Relaxed crystal structures

RbTh2Se6 (Immm), relaxed in r2SCAN+rVV10:
{"group": "Immm", "cell": {"a": 4.191, "b": 5.547, "c": 23.308}, "sites": [["Rb", "2a", 0, 0, 0], ["Th", "4i", 0, 0, 0.1809], ["Se", "4j", 0.5, 0, 0.2711], ["Se", "8l", 0, 0.2506, 0.3905]]}

BaTh2Se6 (Immm), relaxed in r2SCAN+rVV10:
{"group": "Immm", "cell": {"a": 4.173, "b": 5.829, "c": 21.132}, "sites": [["Ba", "2d", 0.5, 0, 0.5], ["Th", "4i", 0, 0, 0.1754], ["Se", "4j", 0.5, 0, 0.2737], ["Se", "8l", 0, 0.2517, 0.4006]]}

ScHf2Se6 (P-31m), relaxed in r2SCAN+rVV10:
{"group": "P-31m", "cell": {"a": 6.519, "c": 6.052}, "sites": [["Sc", "1a", 0, 0, 0], ["Hf", "2c", "1/3", "2/3", 0], ["Se", "6k", 0.3372, 0, 0.2557]]}

K2IrSe6 (R-3), relaxed in r2SCAN+rVV10:
{"group": "R-3", "cell": {"a": 8.381, "c": 11.266}, "sites": [["Ir", "3a", 0, 0, 0], ["K", "6c", 0, 0, 0.3408], ["Se", "18f", 0.2625, 0.0223, 0.1164]]}

Cs2BiSe6 (R-3), relaxed in r2SCAN+rVV10:
{"group": "R-3", "cell": {"a": 9.019, "c": 12.461}, "sites": [["Bi", "3a", 0, 0, 0], ["Cs", "6c", 0, 0, 0.3461], ["Se", "18f", 0.2846, 0.0326, 0.1266]]}

Rb2BiSe6 (R-3), relaxed in r2SCAN+rVV10:
{"group": "R-3", "cell": {"a": 8.918, "c": 12.326}, "sites": [["Bi", "3a", 0, 0, 0], ["Rb", "6c", 0, 0, 0.3381], ["Se", "18f", 0.2883, 0.0326, 0.1247]]}

Cs2YSe6 (R-3), relaxed in r2SCAN+rVV10:
{"group": "R-3", "cell": {"a": 8.809, "c": 12.692}, "sites": [["Y", "3a", 0, 0, 0], ["Cs", "6c", 0, 0, 0.353], ["Se", "18f", 0.2672, 0.0173, 0.1425]]}
